Relaxed structures from a DFT study of C on S's site in free-standing monolayer GeS (puckered)

They can include metastable forms and reference structures, such as a clean host or a free molecule. Learned potentials proposed many of the starting structures, and made any amorphous part.

A slab (CGe50S49, charge +1, net moment 1 μB), relaxed in HSE06:
100
Lattice="17.7165 0 0 0 23.2662 0 0 0 19" pbc="T T F"
Ge 17.626 4.755 8.02
S 1.811 3.169 8.127
Ge 7.152 4.603 8.129
Ge 14.107 4.675 8.103
Ge 3.66 4.756 8.058
Ge 14.139 0.005 8.195
Ge 10.652 4.573 8.154
Ge 17.713 9.264 8.248
Ge 3.565 23.232 8.151
Ge 7.077 23.247 8.209
Ge 10.624 23.229 8.205
S 15.905 3.112 8.312
Ge 3.566 9.268 8.26
Ge 7.109 9.261 8.278
Ge 10.623 9.272 8.275
Ge 14.165 9.266 8.267
Ge -0.001 13.859 8.347
Ge 3.549 13.863 8.344
Ge 7.089 13.881 8.339
Ge 10.628 13.881 8.336
Ge 14.167 13.867 8.341
Ge 0 18.452 8.33
Ge 3.522 18.467 8.31
Ge 7.068 18.55 8.307
Ge 14.188 18.494 8.312
Ge 10.623 18.57 8.307
S 5.327 3.02 8.365
S 12.422 2.967 8.446
S 8.879 2.958 8.452
S 1.784 7.65 8.495
S 5.333 7.647 8.536
S 8.867 7.637 8.541
S 15.945 7.643 8.518
S 12.391 7.663 8.534
S 8.832 21.636 8.546
S 12.417 21.611 8.516
S 1.776 12.259 8.641
S 5.325 12.269 8.647
S 12.394 12.271 8.648
S 15.939 12.262 8.644
S 5.309 16.925 8.65
S 1.747 21.604 8.598
S 5.271 21.632 8.555
S 15.975 21.602 8.591
S 8.858 12.282 8.652
S 1.766 16.87 8.663
S 15.943 16.884 8.665
S 8.849 16.976 8.658
S 12.395 16.955 8.651
Ge 17.707 22.909 9.015
C 17.682 1.141 9.997
Ge 1.601 2.143 10.146
S 14.25 0.689 10.439
S 3.455 0.802 10.414
S 0.024 5.237 10.36
S 3.545 5.254 10.387
S 7.095 5.252 10.444
S 14.167 5.292 10.43
S 10.657 0.69 10.489
S 7.037 0.751 10.481
S 10.648 5.263 10.459
Ge 16.116 2.275 10.588
S 0.003 9.897 10.569
S 3.55 9.902 10.579
S 7.096 9.913 10.595
S 10.626 9.921 10.596
S 14.173 9.904 10.588
S 7.09 14.613 10.639
S 10.624 14.622 10.634
S 14.158 14.586 10.646
S -0.001 19.235 10.643
S 3.545 19.253 10.608
S 14.158 19.285 10.603
S 7.062 19.351 10.589
S 10.624 19.368 10.584
Ge 5.313 2.446 10.681
S 3.551 14.572 10.652
S 17.712 14.558 10.659
Ge 8.884 2.314 10.769
Ge 12.469 2.303 10.757
Ge 15.961 6.848 10.788
Ge 1.768 6.859 10.755
Ge 5.322 6.855 10.802
Ge 8.876 6.857 10.812
Ge 12.407 6.887 10.811
Ge 12.402 20.971 10.837
Ge 1.773 11.496 10.925
Ge 5.319 11.506 10.933
Ge 8.86 11.523 10.941
Ge 12.403 11.51 10.937
Ge 15.948 11.497 10.929
Ge 5.288 20.923 10.873
Ge 8.843 20.974 10.86
Ge 1.77 16.15 10.974
Ge 5.31 16.192 10.959
Ge 8.854 16.225 10.956
Ge 12.4 16.208 10.955
Ge 15.941 16.158 10.973
Ge 1.788 20.782 10.98
Ge 15.922 20.804 10.975

A slab (CGe50S49, charge +1, net moment 1 μB), relaxed in HSE06:
100
Lattice="17.7165 0 0 0 23.2662 0 0 0 19" pbc="T T F"
Ge 3.501 23.246 8.029
Ge 7.041 0.014 8.138
Ge 10.602 0.004 8.148
Ge 3.686 4.866 8.132
Ge 17.693 18.497 8.146
Ge 14.098 23.242 8.124
S 1.877 3.307 8.175
Ge 7.094 4.665 8.21
Ge 17.679 4.677 8.223
Ge 10.677 9.139 8.241
Ge 3.576 9.332 8.24
Ge 3.556 13.903 8.208
Ge 7.115 13.891 8.217
Ge 10.648 13.89 8.224
Ge 14.163 13.879 8.227
Ge 17.705 13.887 8.217
Ge 3.511 18.524 8.151
Ge 14.158 18.538 8.171
Ge 7.065 18.581 8.172
Ge 10.606 18.578 8.183
Ge 17.65 23.099 8.22
Ge 10.539 4.73 8.316
Ge 14.198 9.199 8.267
Ge 0.031 9.308 8.259
Ge 7.123 9.316 8.256
S 5.304 3.089 8.435
S 1.688 21.645 8.449
S 5.265 21.646 8.402
S 12.354 21.624 8.437
S 15.893 21.614 8.404
S 8.848 3.045 8.531
Ge 14.002 5.055 8.454
S 1.805 7.707 8.534
S 1.778 12.3 8.534
S 5.335 12.297 8.533
S 8.889 12.273 8.538
S 15.936 12.272 8.541
S 1.752 16.912 8.493
S 15.918 16.922 8.503
S 5.299 16.966 8.512
S 8.834 16.979 8.515
S 12.383 16.972 8.521
S 8.828 21.686 8.463
S 12.452 3.251 8.57
S 12.5 7.437 8.568
S 8.863 7.638 8.574
S 5.351 7.733 8.558
S 15.995 7.668 8.609
S 12.402 12.271 8.558
S 16.5 2.588 8.753
C 17.561 1.306 9.515
S 3.36 0.739 10.266
Ge 1.491 2.303 10.319
S 14.134 0.605 10.434
S 6.988 0.713 10.436
S 10.638 0.749 10.447
S 3.493 19.331 10.435
S 17.683 19.277 10.441
S 7.075 5.342 10.529
S 0.067 5.362 10.532
S 3.579 5.382 10.478
S 10.682 9.872 10.51
S 14.179 9.931 10.545
S 3.564 10.019 10.546
S 3.546 14.626 10.505
S 7.092 14.633 10.507
S 10.623 14.65 10.511
S 14.158 14.624 10.517
S 17.704 14.613 10.513
S 10.595 19.339 10.466
S 14.159 19.334 10.465
S 7.039 19.371 10.452
S 10.604 5.333 10.647
S 0.029 10.004 10.555
S 7.115 10.001 10.558
Ge 5.168 2.32 10.708
S 14.254 5.337 10.742
Ge 15.934 20.884 10.748
Ge 5.259 20.976 10.713
Ge 8.795 2.292 10.808
Ge 12.439 2.309 10.827
Ge 1.826 6.985 10.834
Ge 8.925 11.544 10.829
Ge 12.407 11.533 10.846
Ge 1.795 11.631 10.846
Ge 5.337 11.628 10.843
Ge 15.943 11.576 10.84
Ge 1.761 16.221 10.803
Ge 5.314 16.236 10.813
Ge 12.394 16.245 10.821
Ge 15.931 16.222 10.813
Ge 8.851 16.258 10.813
Ge 1.719 20.876 10.782
Ge 12.364 20.949 10.752
Ge 8.825 20.959 10.765
Ge 12.392 6.923 10.94
Ge 5.33 6.977 10.853
Ge 8.813 6.957 10.896
Ge 16.07 6.997 10.92
Ge 16.151 1.804 10.971

A slab (CGe50S49), relaxed in HSE06:
100
Lattice="17.7165 0 0 0 23.2662 0 0 0 19" pbc="T T F"
Ge -0.001 4.64 8.128
Ge 3.564 0.02 8.19
Ge 14.152 0.019 8.193
Ge 3.56 4.644 8.168
Ge 7.078 4.567 8.194
Ge 10.64 4.566 8.195
Ge 14.157 4.644 8.17
Ge 0 9.269 8.23
Ge 3.552 9.271 8.235
Ge 7.098 9.266 8.239
Ge 10.619 9.266 8.24
Ge 14.164 9.271 8.237
Ge 7.086 13.918 8.243
Ge 10.631 13.918 8.245
Ge 0 18.522 8.249
Ge 3.524 18.537 8.222
Ge 14.192 18.537 8.226
Ge 7.082 18.586 8.205
Ge 10.635 18.587 8.207
Ge 7.084 23.233 8.175
Ge 10.633 23.233 8.178
Ge 0 13.9 8.265
Ge 3.545 13.904 8.254
Ge 14.172 13.905 8.257
S 1.794 3.068 8.436
S 15.922 3.068 8.439
S 5.297 21.612 8.45
S 5.294 2.975 8.488
S 8.859 2.962 8.493
S 12.423 2.974 8.491
S 8.859 7.649 8.533
S 1.777 7.669 8.52
S 5.326 7.67 8.529
S 12.391 7.67 8.531
S 15.939 7.669 8.521
S 5.308 16.97 8.529
S 8.859 16.985 8.525
S 12.409 16.97 8.533
S 1.733 21.638 8.53
S 8.859 21.62 8.469
S 12.419 21.612 8.453
S 15.983 21.637 8.533
S 1.774 12.302 8.566
S 5.32 12.311 8.561
S 8.858 12.323 8.56
S 12.396 12.311 8.563
S 15.942 12.302 8.568
S 1.766 16.927 8.558
S 15.95 16.927 8.56
Ge 0 23.006 8.955
C 0 1.101 10.12
S 0 5.309 10.444
S 3.498 0.632 10.453
S 14.219 0.631 10.456
S 7.066 0.653 10.471
S 10.65 0.653 10.473
S 3.551 5.323 10.474
S 7.081 5.287 10.486
S 10.635 5.287 10.487
S 14.166 5.323 10.477
S 0 9.967 10.537
S 3.55 9.971 10.54
S 7.095 9.979 10.539
S 10.622 9.979 10.541
S 14.167 9.97 10.542
S 3.553 14.634 10.55
S 7.089 14.665 10.532
S 10.627 14.665 10.534
S 3.55 19.292 10.51
S 7.079 19.332 10.485
S 10.636 19.332 10.488
S 14.166 19.292 10.514
S 0 14.618 10.566
S 14.164 14.634 10.553
S 0 19.272 10.551
Ge 1.587 2.187 10.689
Ge 16.13 2.186 10.692
Ge 8.858 2.248 10.784
Ge 5.253 2.253 10.779
Ge 12.463 2.252 10.782
Ge 1.765 6.903 10.803
Ge 5.318 6.908 10.813
Ge 8.858 6.88 10.812
Ge 12.399 6.908 10.815
Ge 15.952 6.903 10.805
Ge 5.313 16.258 10.833
Ge 8.858 16.277 10.824
Ge 12.403 16.257 10.837
Ge 8.858 20.943 10.771
Ge 5.314 20.952 10.756
Ge 12.402 20.952 10.759
Ge 1.774 11.565 10.858
Ge 5.32 11.575 10.854
Ge 8.858 11.586 10.854
Ge 12.397 11.574 10.856
Ge 15.944 11.564 10.86
Ge 1.774 16.22 10.86
Ge 15.943 16.219 10.863
Ge 1.79 20.852 10.869
Ge 15.928 20.851 10.872

A slab (CGe50S49, charge -1, net moment 1 μB), relaxed in HSE06:
100
Lattice="17.7165 0 0 0 23.2662 0 0 0 19" pbc="T T F"
Ge 3.54 23.057 8.04
Ge 14.177 23.057 8.041
Ge 0 4.586 8.139
Ge 7.08 23.09 8.095
Ge 10.637 23.09 8.095
Ge 7.067 4.547 8.172
Ge 10.65 4.547 8.172
Ge 3.527 4.596 8.173
Ge 14.191 4.596 8.173
Ge 0 9.258 8.324
Ge 3.544 9.261 8.327
Ge 7.09 9.257 8.329
Ge 10.627 9.257 8.329
Ge 14.173 9.261 8.328
Ge 0 18.521 8.276
Ge 3.537 18.524 8.3
Ge 7.092 18.488 8.273
Ge 10.625 18.488 8.274
Ge 14.18 18.524 8.3
Ge 0 23.192 8.303
S 8.859 2.946 8.422
S 1.775 3.02 8.425
S 5.29 2.954 8.422
S 12.427 2.954 8.422
S 15.942 3.02 8.425
Ge 0 13.904 8.384
Ge 3.542 13.903 8.382
Ge 7.083 13.904 8.382
Ge 10.634 13.904 8.382
Ge 14.175 13.903 8.382
S 1.749 21.496 8.42
S 5.34 21.452 8.397
S 8.859 21.5 8.441
S 12.377 21.452 8.397
S 15.968 21.496 8.421
S 8.859 7.643 8.589
S 1.774 7.657 8.589
S 5.319 7.657 8.59
S 12.398 7.657 8.59
S 15.943 7.657 8.589
S 1.772 16.911 8.63
S 5.307 16.907 8.628
S 8.859 16.873 8.619
S 12.41 16.907 8.628
S 15.945 16.911 8.63
S 1.771 12.297 8.681
S 5.313 12.294 8.68
S 8.859 12.301 8.677
S 12.404 12.294 8.68
S 15.946 12.297 8.681
C 0 0.857 9.985
S 3.516 0.508 10.286
S 14.201 0.508 10.287
S 7.067 0.586 10.365
S 10.65 0.586 10.366
S 7.08 5.226 10.481
S 10.637 5.226 10.481
S 0 5.25 10.472
S 3.546 5.254 10.493
S 14.171 5.254 10.493
S 0 19.305 10.529
S 7.091 19.265 10.532
S 10.626 19.265 10.532
Ge 1.526 1.95 10.641
Ge 16.191 1.95 10.641
S 0 9.941 10.634
S 3.544 9.941 10.636
S 7.09 9.944 10.635
S 10.627 9.944 10.635
S 14.173 9.941 10.636
S 3.539 19.302 10.56
S 14.178 19.302 10.561
Ge 5.217 2.138 10.681
Ge 12.5 2.138 10.681
Ge 8.858 2.17 10.69
S 0 14.632 10.669
S 3.542 14.631 10.668
S 7.082 14.624 10.669
S 10.635 14.624 10.67
S 14.176 14.631 10.668
Ge 5.321 20.914 10.733
Ge 12.396 20.915 10.733
Ge 1.758 20.959 10.73
Ge 15.959 20.959 10.73
Ge 8.859 6.806 10.842
Ge 8.859 20.884 10.764
Ge 1.762 6.826 10.855
Ge 5.312 6.828 10.851
Ge 12.405 6.828 10.851
Ge 15.955 6.826 10.855
Ge 5.313 16.247 10.93
Ge 8.859 16.24 10.924
Ge 12.404 16.247 10.93
Ge 1.771 16.253 10.929
Ge 15.946 16.253 10.93
Ge 1.771 11.539 10.959
Ge 5.315 11.541 10.958
Ge 8.858 11.546 10.956
Ge 12.402 11.541 10.958
Ge 15.946 11.539 10.96

A slab (CGe50S49, charge -1, net moment 1 μB), relaxed in HSE06:
100
Lattice="17.7165 0 0 0 23.2662 0 0 0 19" pbc="T T F"
Ge 3.537 23.093 8.046
Ge 14.18 23.093 8.046
Ge 0 4.616 8.143
Ge 7.08 23.124 8.095
Ge 10.638 23.124 8.095
Ge 3.527 4.625 8.177
Ge 7.066 4.576 8.175
Ge 10.65 4.577 8.176
Ge 14.19 4.627 8.177
Ge 0 9.287 8.324
Ge 3.544 9.29 8.327
Ge 7.09 9.286 8.328
Ge 10.627 9.286 8.328
Ge 14.173 9.29 8.327
Ge 7.092 18.523 8.269
Ge 10.626 18.523 8.269
Ge 0 18.553 8.274
Ge 3.536 18.555 8.295
Ge 14.181 18.555 8.295
Ge 0.001 23.229 8.31
S 5.289 2.984 8.427
S 8.859 2.977 8.427
S 12.428 2.984 8.428
S 1.774 3.05 8.428
S 15.941 3.051 8.428
Ge 0 13.935 8.376
Ge 3.542 13.933 8.374
Ge 7.083 13.934 8.373
Ge 10.634 13.934 8.373
Ge 14.174 13.933 8.374
S 1.749 21.531 8.426
S 5.339 21.486 8.395
S 8.859 21.533 8.438
S 12.379 21.486 8.395
S 15.968 21.531 8.426
S 1.774 7.687 8.592
S 5.319 7.687 8.592
S 8.858 7.673 8.59
S 12.398 7.687 8.592
S 15.942 7.688 8.593
S 1.772 16.942 8.626
S 5.307 16.94 8.622
S 8.858 16.908 8.612
S 12.41 16.94 8.622
S 15.945 16.942 8.626
S 1.771 12.327 8.674
S 5.314 12.325 8.672
S 8.858 12.331 8.669
S 12.403 12.325 8.672
S 15.946 12.327 8.674
C 0.001 0.893 9.991
S 3.515 0.541 10.294
S 14.203 0.541 10.295
S 7.067 0.615 10.368
S 10.65 0.615 10.368
S 0 5.281 10.476
S 3.547 5.285 10.496
S 7.08 5.258 10.484
S 10.636 5.258 10.484
S 14.17 5.285 10.497
S 0 19.334 10.529
S 7.091 19.297 10.529
S 10.627 19.297 10.529
Ge 1.528 1.987 10.647
Ge 16.19 1.987 10.648
S 0 9.975 10.632
S 3.545 9.975 10.634
S 7.091 9.977 10.632
S 10.626 9.977 10.632
S 14.172 9.976 10.634
S 3.539 19.332 10.556
S 14.178 19.332 10.556
Ge 5.218 2.168 10.688
Ge 8.859 2.198 10.695
Ge 12.499 2.168 10.688
S 0 14.662 10.661
S 3.542 14.661 10.66
S 7.082 14.656 10.66
S 10.635 14.656 10.66
S 14.175 14.661 10.66
Ge 5.321 20.946 10.729
Ge 12.396 20.947 10.729
Ge 1.759 20.986 10.733
Ge 15.958 20.986 10.733
Ge 8.858 6.838 10.845
Ge 8.859 20.917 10.76
Ge 1.762 6.857 10.858
Ge 5.312 6.859 10.854
Ge 12.405 6.859 10.854
Ge 15.955 6.857 10.858
Ge 8.858 11.581 10.95
Ge 1.771 16.282 10.924
Ge 5.313 16.278 10.923
Ge 8.858 16.271 10.917
Ge 12.404 16.278 10.923
Ge 15.946 16.283 10.924
Ge 1.772 11.574 10.954
Ge 5.316 11.576 10.951
Ge 12.401 11.576 10.952
Ge 15.945 11.574 10.954

A slab (CGe50S49, charge -2), relaxed in HSE06:
100
Lattice="17.7165 0 0 0 23.2662 0 0 0 19" pbc="T T F"
Ge 3.537 23.024 8.014
Ge 14.179 23.022 8.012
Ge 7.084 23.095 8.091
Ge 10.632 23.095 8.09
Ge -0.001 4.551 8.164
Ge 3.474 4.575 8.166
Ge 7.045 4.554 8.196
Ge 10.672 4.554 8.196
Ge 14.244 4.574 8.167
Ge 0 0.061 8.28
Ge 7.101 18.485 8.265
Ge 10.616 18.485 8.265
Ge 0 18.613 8.267
Ge 3.55 18.594 8.303
Ge 14.167 18.594 8.302
S 1.786 21.457 8.346
S 15.932 21.455 8.346
S 1.772 3.013 8.444
S 5.275 2.959 8.424
S 8.859 2.971 8.43
S 12.442 2.958 8.423
S 15.946 3.012 8.448
Ge 0 9.284 8.371
Ge 3.532 9.284 8.376
Ge 7.083 9.276 8.381
Ge 10.634 9.276 8.381
Ge 14.186 9.284 8.376
Ge 3.539 13.947 8.404
Ge 7.081 13.935 8.411
Ge 10.636 13.935 8.411
Ge 14.178 13.947 8.404
Ge 0 13.955 8.401
S 5.375 21.441 8.374
S 12.341 21.44 8.372
S 8.858 21.508 8.436
S 1.768 7.692 8.64
S 5.311 7.686 8.641
S 8.859 7.668 8.64
S 12.406 7.686 8.641
S 15.949 7.692 8.64
S 5.312 16.921 8.615
S 8.858 16.856 8.612
S 12.405 16.921 8.615
S 1.775 16.981 8.611
S 15.942 16.981 8.61
S 1.767 12.345 8.709
S 5.306 12.332 8.708
S 8.859 12.329 8.705
S 12.411 12.332 8.708
S 15.95 12.345 8.709
C -0.001 0.618 10.123
S 3.526 0.452 10.271
S 14.19 0.452 10.268
S 7.068 0.596 10.358
S 10.649 0.596 10.357
S 7.072 5.229 10.507
S 10.646 5.229 10.507
S 0 5.258 10.537
S 3.534 5.259 10.513
S 14.183 5.258 10.513
S 7.102 19.257 10.519
S 10.615 19.257 10.518
S 0 19.377 10.508
S 3.551 19.336 10.554
S 14.165 19.335 10.554
Ge 5.179 2.116 10.67
Ge 12.538 2.115 10.668
Ge 8.859 2.172 10.687
S 0 9.997 10.679
S 3.538 9.992 10.68
S 7.086 9.986 10.678
S 10.631 9.986 10.678
S 14.179 9.992 10.68
S 0 14.715 10.668
S 3.533 14.696 10.676
S 7.078 14.652 10.691
S 10.639 14.653 10.691
S 14.184 14.696 10.676
Ge 5.335 20.925 10.71
Ge 12.382 20.925 10.708
Ge 1.754 21.058 10.66
Ge 15.962 21.057 10.66
Ge 1.435 1.729 10.778
Ge 16.28 1.728 10.781
Ge 8.858 20.877 10.751
Ge 1.753 6.817 10.907
Ge 5.288 6.817 10.89
Ge 8.859 6.795 10.878
Ge 12.429 6.816 10.89
Ge 15.964 6.817 10.908
Ge 1.771 16.343 10.904
Ge 5.317 16.303 10.915
Ge 8.859 16.268 10.921
Ge 12.4 16.303 10.915
Ge 15.946 16.343 10.903
Ge 1.768 11.594 10.988
Ge 5.31 11.587 10.985
Ge 8.859 11.588 10.981
Ge 12.407 11.587 10.985
Ge 15.949 11.594 10.988

A slab (CGe50S49, charge +2), relaxed in rev-vdW-DF2:
100
Lattice="18.3517 0 0 0 21.881 0 0 0 19" pbc="T T F"
S 1.924 3.174 7.775
Ge 18.315 4.632 8.001
Ge 18.268 21.666 7.95
Ge 3.9 4.728 8.093
Ge 3.54 21.837 8.212
Ge 7.406 4.434 8.295
Ge 14.656 21.797 8.284
Ge 10.987 0.029 8.406
Ge 7.267 0.106 8.421
S 5.495 2.852 8.411
Ge 10.944 4.492 8.446
Ge 0.019 8.899 8.439
Ge 3.707 8.904 8.416
Ge 14.511 4.734 8.538
S 1.85 7.229 8.548
Ge 11.036 8.734 8.52
Ge 14.725 8.769 8.517
Ge 7.384 8.891 8.491
Ge 3.693 13.159 8.523
Ge 18.325 13.152 8.532
Ge 3.664 17.436 8.502
Ge 18.328 17.415 8.46
Ge 7.311 17.521 8.548
Ge 14.649 17.504 8.541
S 16.995 2.504 8.553
S 9.179 2.766 8.624
S 12.87 2.961 8.641
S 5.549 7.249 8.632
Ge 7.398 13.109 8.563
Ge 11.047 13.112 8.596
Ge 14.646 13.136 8.57
Ge 10.967 17.552 8.568
S 16.491 20.169 8.642
S 12.972 6.946 8.659
S 9.188 7.167 8.693
S 16.583 7.177 8.691
S 1.762 20.228 8.664
S 12.816 20.225 8.689
S 9.108 20.345 8.729
S 5.375 20.37 8.747
S 9.243 11.429 8.797
S 1.841 11.526 8.752
S 5.541 11.491 8.765
S 16.479 11.498 8.785
S 1.836 15.794 8.763
S 5.518 15.842 8.831
S 16.476 15.829 8.791
S 12.851 11.454 8.862
S 9.135 15.91 8.869
S 12.8 15.915 8.858
C 18.046 1.319 9.454
Ge 1.424 2.226 9.778
S 0.205 4.729 10.417
S 3.184 0.971 10.505
S 3.676 4.944 10.492
S 14.723 0.595 10.613
S 7.189 0.742 10.75
S 11.04 0.661 10.749
S 7.301 4.911 10.686
Ge 5.386 2.492 10.785
S 11 4.959 10.839
S 0.029 9.322 10.821
S 3.667 9.291 10.805
S 18.34 18.024 10.812
Ge 16.694 1.975 10.946
S 14.806 4.924 10.887
Ge 1.872 6.535 10.857
S 11.08 9.133 10.887
S 14.724 9.192 10.897
S 7.358 9.287 10.884
S 3.685 13.645 10.903
S 7.371 13.608 10.934
S 18.335 13.648 10.904
S 14.651 13.683 10.935
S 3.61 18.075 10.857
S 14.694 18.132 10.898
S 7.259 18.206 10.891
S 10.959 18.191 10.911
Ge 9.141 2.285 11
Ge 12.899 2.264 10.99
Ge 16.688 6.476 10.994
Ge 5.497 6.582 10.961
S 11 13.683 10.957
Ge 16.545 19.713 11.038
Ge 9.14 6.578 11.056
Ge 12.861 6.583 11.077
Ge 5.498 10.938 11.125
Ge 16.535 10.918 11.137
Ge 1.856 10.963 11.113
Ge 1.828 15.284 11.144
Ge 1.769 19.68 11.055
Ge 5.398 19.772 11.121
Ge 9.12 19.843 11.111
Ge 12.833 19.799 11.088
Ge 12.885 10.826 11.202
Ge 9.226 10.859 11.153
Ge 5.525 15.26 11.191
Ge 9.164 15.301 11.225
Ge 12.828 15.331 11.217
Ge 16.499 15.306 11.167

A slab (CGe50S49, charge +1, net moment 1 μB), relaxed in rev-vdW-DF2:
100
Lattice="18.3517 0 0 0 21.881 0 0 0 19" pbc="T T F"
Ge 3.695 0.132 8.135
Ge 7.339 0.06 8.123
Ge 11.011 0.06 8.123
Ge 14.655 0.131 8.135
Ge 0 17.454 8.107
Ge 3.647 17.494 8.109
Ge 14.705 17.494 8.108
Ge 7.334 17.555 8.095
Ge 11.017 17.555 8.094
Ge 0 13.104 8.175
Ge 3.677 13.108 8.165
Ge 7.341 13.129 8.151
Ge 11.011 13.129 8.151
Ge 14.675 13.108 8.165
Ge 3.66 4.44 8.299
Ge 7.33 4.403 8.287
Ge 11.021 4.403 8.287
Ge 14.691 4.439 8.301
Ge 18.35 4.445 8.256
Ge 0 8.737 8.258
Ge 3.679 8.741 8.256
Ge 7.349 8.732 8.254
Ge 11.002 8.732 8.253
Ge 14.673 8.74 8.255
S 9.176 15.914 8.337
S 1.783 20.327 8.324
S 5.483 20.294 8.285
S 9.175 20.285 8.31
S 12.866 20.294 8.282
S 16.57 20.329 8.322
S 1.84 11.471 8.432
S 5.519 11.48 8.428
S 9.176 11.501 8.419
S 12.833 11.48 8.429
S 16.511 11.471 8.432
S 1.833 15.832 8.368
S 16.519 15.832 8.368
S 5.486 15.903 8.351
S 12.866 15.904 8.35
S 1.836 2.823 8.48
S 5.476 2.76 8.461
S 9.176 2.762 8.455
S 12.875 2.76 8.462
S 16.513 2.823 8.488
S 1.843 7.104 8.536
S 5.513 7.103 8.526
S 9.175 7.08 8.519
S 12.837 7.104 8.525
S 16.509 7.103 8.535
Ge 0.001 21.711 8.747
C -0.001 0.982 10.193
S 11.028 18.121 10.45
S 3.624 0.485 10.494
S 7.321 0.526 10.509
S 11.03 0.525 10.509
S 14.726 0.481 10.492
S 0 13.676 10.539
S 3.682 13.692 10.524
S 7.343 13.739 10.503
S 11.009 13.739 10.503
S 14.669 13.693 10.523
S 0 18.059 10.472
S 3.646 18.108 10.471
S 7.324 18.12 10.451
S 14.705 18.109 10.47
S 0.001 4.904 10.623
S 0 9.327 10.608
S 3.682 9.33 10.609
S 7.353 9.329 10.605
S 10.998 9.328 10.604
S 14.669 9.328 10.608
Ge 12.858 19.785 10.648
S 3.678 4.92 10.658
S 7.334 4.887 10.654
S 11.017 4.888 10.653
S 14.671 4.923 10.659
Ge 1.838 15.319 10.742
Ge 16.513 15.319 10.742
Ge 5.503 15.363 10.724
Ge 9.176 15.395 10.706
Ge 12.849 15.364 10.723
Ge 1.826 19.702 10.735
Ge 16.526 19.702 10.734
Ge 5.493 19.784 10.651
Ge 9.175 19.755 10.672
Ge 1.625 2.038 10.79
Ge 16.727 2.038 10.798
Ge 5.442 2.14 10.813
Ge 12.91 2.138 10.814
Ge 9.175 2.155 10.804
Ge 1.841 10.967 10.805
Ge 5.518 10.972 10.802
Ge 9.176 10.979 10.794
Ge 12.834 10.971 10.802
Ge 16.51 10.966 10.805
Ge 1.834 6.547 10.906
Ge 9.176 6.527 10.889
Ge 16.517 6.547 10.905
Ge 5.507 6.555 10.9
Ge 12.843 6.557 10.899

A slab (CGe50S49), relaxed in rev-vdW-DF2:
100
Lattice="18.3517 0 0 0 21.881 0 0 0 19" pbc="T T F"
Ge 0 4.38 8.138
Ge 7.342 0.015 8.203
Ge 11.009 0.015 8.203
Ge 3.695 0.073 8.196
Ge 14.657 0.073 8.198
Ge 7.326 4.338 8.209
Ge 11.026 4.338 8.21
Ge 3.674 4.391 8.173
Ge 14.678 4.391 8.174
Ge 0 8.759 8.227
Ge 3.684 8.763 8.233
Ge 7.359 8.757 8.234
Ge 10.993 8.757 8.234
Ge 14.668 8.763 8.234
Ge 7.34 13.155 8.249
Ge 11.012 13.155 8.25
Ge 0 17.456 8.239
Ge 3.65 17.495 8.248
Ge 7.336 17.549 8.232
Ge 11.016 17.549 8.233
Ge 14.701 17.495 8.249
Ge 0 13.122 8.263
Ge 3.678 13.128 8.256
Ge 14.674 13.128 8.257
S 5.485 2.698 8.439
S 9.176 2.708 8.436
S 12.868 2.698 8.44
S 1.859 2.782 8.429
S 16.493 2.782 8.429
S 9.176 20.249 8.439
S 1.791 20.272 8.429
S 5.492 20.252 8.402
S 12.86 20.252 8.404
S 16.56 20.272 8.431
S 1.843 7.125 8.456
S 5.525 7.135 8.465
S 9.176 7.094 8.468
S 12.826 7.135 8.466
S 16.509 7.125 8.457
S 1.841 11.49 8.493
S 5.518 11.5 8.495
S 9.176 11.532 8.497
S 12.834 11.5 8.496
S 16.511 11.49 8.494
S 1.834 15.836 8.497
S 16.517 15.836 8.498
S 5.486 15.902 8.485
S 9.176 15.905 8.47
S 12.865 15.901 8.486
Ge 0 21.688 8.767
C 0.001 0.98 10.19
S 3.626 0.492 10.533
S 14.726 0.492 10.534
S 0 4.892 10.498
S 3.682 4.923 10.53
S 14.67 4.923 10.531
S 7.324 0.539 10.565
S 11.028 0.539 10.565
S 7.331 4.881 10.563
S 11.02 4.881 10.564
S 0 9.29 10.59
S 3.681 9.292 10.597
S 7.358 9.305 10.595
S 10.994 9.305 10.596
S 14.671 9.292 10.598
S 0 13.663 10.628
S 3.68 13.68 10.616
S 7.338 13.727 10.604
S 11.013 13.727 10.605
S 14.672 13.68 10.617
S 0 18.054 10.594
S 3.646 18.1 10.601
S 7.325 18.105 10.58
S 11.026 18.104 10.581
S 14.705 18.1 10.602
Ge 1.617 2.058 10.743
Ge 16.735 2.059 10.743
Ge 5.435 2.155 10.799
Ge 9.176 2.174 10.798
Ge 12.917 2.155 10.8
Ge 1.833 6.529 10.803
Ge 5.503 6.545 10.816
Ge 9.176 6.51 10.817
Ge 12.849 6.545 10.817
Ge 16.519 6.529 10.804
Ge 1.839 10.922 10.848
Ge 5.517 10.93 10.849
Ge 12.835 10.93 10.85
Ge 16.513 10.922 10.848
Ge 5.499 15.345 10.848
Ge 12.852 15.344 10.849
Ge 9.176 15.372 10.829
Ge 1.822 19.704 10.838
Ge 9.176 19.738 10.804
Ge 16.529 19.704 10.839
Ge 5.494 19.771 10.775
Ge 12.858 19.77 10.777
Ge 9.176 10.95 10.852
Ge 1.837 15.299 10.861
Ge 16.515 15.299 10.862
